Relaxed crystal structures

SrLaMg2O3F3 (Pmc21), relaxed in HSE06:
{"group": "Pmc2_1", "cell": {"a": 7.836, "b": 5.601, "c": 5.738}, "sites": [["La", "2a", 0, 0.7273, 0.04], ["Sr", "2b", 0.5, 0.7358, 0.9487], ["Mg", "4c", 0.7638, 0.7409, 0.5041], ["O", "2a", 0, 0.8612, 0.4567], ["F", "2b", 0.5, 0.6984, 0.5099], ["O", "4c", 0.7878, 0.4556, 0.2935], ["F", "4c", 0.6953, 0.0375, 0.707]]}

SrLaMgTaO6 (P21), relaxed in HSE06:
{"group": "P2_1", "cell": {"a": 5.617, "b": 5.658, "c": 7.983, "beta": 90.03}, "sites": [["La", "2a", 0.7454, 0.035, -0.0004], ["Sr", "2a", 0.7576, 0.9728, 0.5008], ["Mg", "2a", 0.7512, 0.5009, 0.7494], ["Ta", "2a", 0.2468, -0.0004, 0.7451], ["O", "2a", 0.8285, 0.4794, 0.0053], ["O", "2a", 0.6844, 0.5141, 0.4921], ["O", "2a", 0.4615, 0.2735, 0.7989], ["O", "2a", 0.0463, 0.7175, 0.7211], ["O", "2a", 0.971, 0.2066, 0.7235], ["O", "2a", 0.5258, 0.7886, 0.7975]]}

SrLaMgSbO6 (P21), relaxed in HSE06:
{"group": "P2_1", "cell": {"a": 5.62, "b": 5.643, "c": 7.97, "beta": 90.02}, "sites": [["La", "2a", 0.7475, 0.035, 0], ["Sr", "2a", 0.7592, 0.9774, 0.5005], ["Mg", "2a", 0.751, 0.5042, 0.7454], ["Sb", "2a", 0.2493, 0.0031, 0.7485], ["O", "2a", 0.8215, 0.4875, 0.0051], ["O", "2a", 0.6843, 0.5178, 0.4913], ["O", "2a", 0.4635, 0.2754, 0.7978], ["O", "2a", 0.0446, 0.7223, 0.7244], ["O", "2a", 0.9719, 0.2118, 0.7263], ["O", "2a", 0.5231, 0.7897, 0.7968]]}

SrCaLaTaO6 (P21), relaxed in HSE06:
{"group": "P2_1", "cell": {"a": 5.744, "b": 5.93, "c": 8.27, "beta": 90.06}, "sites": [["La", "2a", 0.7384, 0.055, -0.0022], ["Sr", "2a", 0.7611, 0.9579, 0.5025], ["Ca", "2a", 0.7497, 0.5044, 0.7458], ["Ta", "2a", 0.2449, 0.0017, 0.7488], ["O", "2a", 0.8579, 0.4596, 0.0148], ["O", "2a", 0.6582, 0.5416, 0.4744], ["O", "2a", 0.4333, 0.2746, 0.8188], ["O", "2a", 0.0786, 0.7179, 0.7033], ["O", "2a", 0.9624, 0.1789, 0.7164], ["O", "2a", 0.5257, 0.8152, 0.8113]]}

Sr2La2Mg2TaSbO12 (P21), relaxed in HSE06:
{"group": "P2_1", "cell": {"a": 11.236, "b": 5.65, "c": 9.76, "beta": 125.17}, "sites": [["La", "2a", 0.3753, 0.0357, 0.0016], ["La", "2a", 0.8707, 0.035, -0.0021], ["Sr", "2a", 0.6322, 0.9759, 0.5028], ["Sr", "2a", 0.1269, 0.975, 0.4985], ["Mg", "2a", 0.7498, 0.5043, 0.7492], ["Mg", "2a", 0.249, 0.5012, 0.7461], ["Ta", "2a", 0.4958, 0.0015, 0.7443], ["Sb", "2a", 0.9987, 0.0018, 0.7488], ["O", "2a", 0.4141, 0.4822, 0.0038], ["O", "2a", 0.9162, 0.4851, 0.0066], ["O", "2a", 0.5881, 0.5151, 0.4923], ["O", "2a", 0.0881, 0.517, 0.4912], ["O", "2a", 0.6313, 0.274, 0.7991], ["O", "2a", 0.1295, 0.2751, 0.7976], ["O", "2a", 0.3846, 0.7194, 0.7234], ["O", "2a", 0.8831, 0.7212, 0.7217], ["O", "2a", 0.8475, 0.2104, 0.7246], ["O", "2a", 0.3487, 0.2089, 0.7248], ["O", "2a", 0.6607, 0.7885, 0.7972], ["O", "2a", 0.1608, 0.79, 0.7972]]}

SrLaZnTaO6 (P21), relaxed in HSE06:
{"group": "P2_1", "cell": {"a": 5.632, "b": 5.699, "c": 8.006, "beta": 90}, "sites": [["La", "2a", 0.7433, 0.039, -0.001], ["Sr", "2a", 0.7573, 0.9653, 0.5007], ["Zn", "2a", 0.7518, 0.5006, 0.7479], ["Ta", "2a", 0.2459, -0.0023, 0.7453], ["O", "2a", 0.8335, 0.4735, 0.007], ["O", "2a", 0.6806, 0.5152, 0.4904], ["O", "2a", 0.4545, 0.272, 0.8017], ["O", "2a", 0.0531, 0.7129, 0.7182], ["O", "2a", 0.9674, 0.1974, 0.7217], ["O", "2a", 0.5268, 0.7919, 0.7996]]}

SrLaZnTaO6 (Pc), relaxed in HSE06:
{"group": "Pn", "cell": {"a": 5.632, "b": 5.717, "c": 7.978, "beta": 89.92}, "sites": [["La", "2a", 0.992, 0.7955, 0.25], ["Sr", "2a", 0.0082, 0.7181, 0.7525], ["Zn", "2a", 0.0007, 0.2543, 0.0023], ["Ta", "2a", 0.5017, 0.7458, 0.0026], ["O", "2a", 0.0709, 0.2252, 0.2617], ["O", "2a", 0.9128, 0.27, 0.7446], ["O", "2a", 0.7117, 0.0195, 0.0454], ["O", "2a", 0.3088, 0.4624, 0.9579], ["O", "2a", 0.2284, 0.9569, 0.9674], ["O", "2a", 0.7863, 0.5505, 0.0471]]}

SrLaMgHfO5F (P21), relaxed in HSE06:
{"group": "P2_1", "cell": {"a": 5.693, "b": 5.757, "c": 8.114, "beta": 89.48}, "sites": [["La", "2a", 0.7271, 0.045, -0.0003], ["Sr", "2a", 0.7769, 0.979, 0.5027], ["Mg", "2a", 0.7608, 0.5145, 0.7588], ["Hf", "2a", 0.2381, 0.0137, 0.7609], ["O", "2a", 0.8522, 0.4889, 0.0022], ["F", "2a", 0.6559, 0.5361, 0.5031], ["O", "2a", 0.4738, 0.2869, 0.8069], ["O", "2a", 0.0352, 0.7369, 0.6996], ["O", "2a", 0.9752, 0.2334, 0.7025], ["O", "2a", 0.5264, 0.7933, 0.8059]]}

SrLaZnNbO6 (P21), relaxed in HSE06:
{"group": "P2_1", "cell": {"a": 5.625, "b": 5.691, "c": 7.996, "beta": 90.03}, "sites": [["La", "2a", 0.7427, 0.04, -0.0008], ["Sr", "2a", 0.7568, 0.9659, 0.5008], ["Zn", "2a", 0.7512, 0.5018, 0.7493], ["Nb", "2a", 0.2451, -0.0015, 0.7443], ["O", "2a", 0.8339, 0.4741, 0.0069], ["O", "2a", 0.6814, 0.515, 0.4903], ["O", "2a", 0.4551, 0.2723, 0.8011], ["O", "2a", 0.0529, 0.7144, 0.718], ["O", "2a", 0.9689, 0.1986, 0.7213], ["O", "2a", 0.5269, 0.7924, 0.7992]]}

SrLaCdNbO6 (P21), relaxed in HSE06:
{"group": "P2_1", "cell": {"a": 5.715, "b": 5.914, "c": 8.205, "beta": 89.95}, "sites": [["La", "2a", 0.7368, 0.054, -0.0018], ["Sr", "2a", 0.7601, 0.952, 0.502], ["Cd", "2a", 0.7495, 0.5028, 0.7471], ["Nb", "2a", 0.2432, -0.0016, 0.7467], ["O", "2a", 0.858, 0.456, 0.0149], ["O", "2a", 0.6605, 0.5353, 0.4771], ["O", "2a", 0.4329, 0.2707, 0.8169], ["O", "2a", 0.0784, 0.7148, 0.7033], ["O", "2a", 0.9624, 0.176, 0.716], ["O", "2a", 0.5266, 0.812, 0.8097]]}

Sr2La2Mg2TaSbO12 (P1), relaxed in HSE06:
{"group": "P1", "cell": {"a": 5.619, "b": 5.651, "c": 7.977, "alpha": 90.16, "beta": 90.03, "gamma": 90.02}, "sites": [["La", "1a", 0.7465, 0.035, 0], ["La", "1a", 0.2536, 0.5374, 0.0002], ["Sr", "1a", 0.7544, 0.9754, 0.5], ["Sr", "1a", 0.2375, 0.4776, 0.499], ["Mg", "1a", 0.7479, 0.5034, 0.7482], ["Mg", "1a", 0.2453, 0.0042, 0.2531], ["Ta", "1a", 0.2455, 0.0029, 0.7466], ["Sb", "1a", 0.7492, 0.5024, 0.2533], ["O", "1a", 0.8242, 0.4859, 0.0081], ["O", "1a", 0.174, 0.9837, 0.9977], ["O", "1a", 0.6787, 0.5178, 0.493], ["O", "1a", 0.3101, 0.0161, 0.5094], ["O", "1a", 0.4609, 0.2758, 0.7997], ["O", "1a", 0.5356, 0.7752, 0.2031], ["O", "1a", 0.0436, 0.7201, 0.7261], ["O", "1a", 0.9532, 0.2225, 0.2808], ["O", "1a", 0.9687, 0.2097, 0.7287], ["O", "1a", 0.0252, 0.7119, 0.2793], ["O", "1a", 0.5234, 0.7904, 0.7981], ["O", "1a", 0.475, 0.2899, 0.2036]]}

Sr2La2Mg2TaSbO12 (R3), relaxed in HSE06:
{"group": "R3", "cell": {"a": 5.652, "c": 27.344}, "sites": [["Mg", "3a", 0, 0, 0], ["Mg", "3a", 0, 0, 0.5004], ["Ta", "3a", 0, 0, 0.2495], ["Sb", "3a", 0, 0, 0.7504], ["La", "3a", 0, 0, 0.1231], ["La", "3a", 0, 0, 0.6247], ["Sr", "3a", 0, 0, 0.3742], ["Sr", "3a", 0, 0, 0.8748], ["O", "9b", 0.4322, 0.0123, 0.1252], ["O", "9b", 0.4306, 0.0107, 0.6251], ["O", "9b", 0.555, 0.992, 0.3768], ["O", "9b", 0.5532, 0.9927, 0.8764]]}
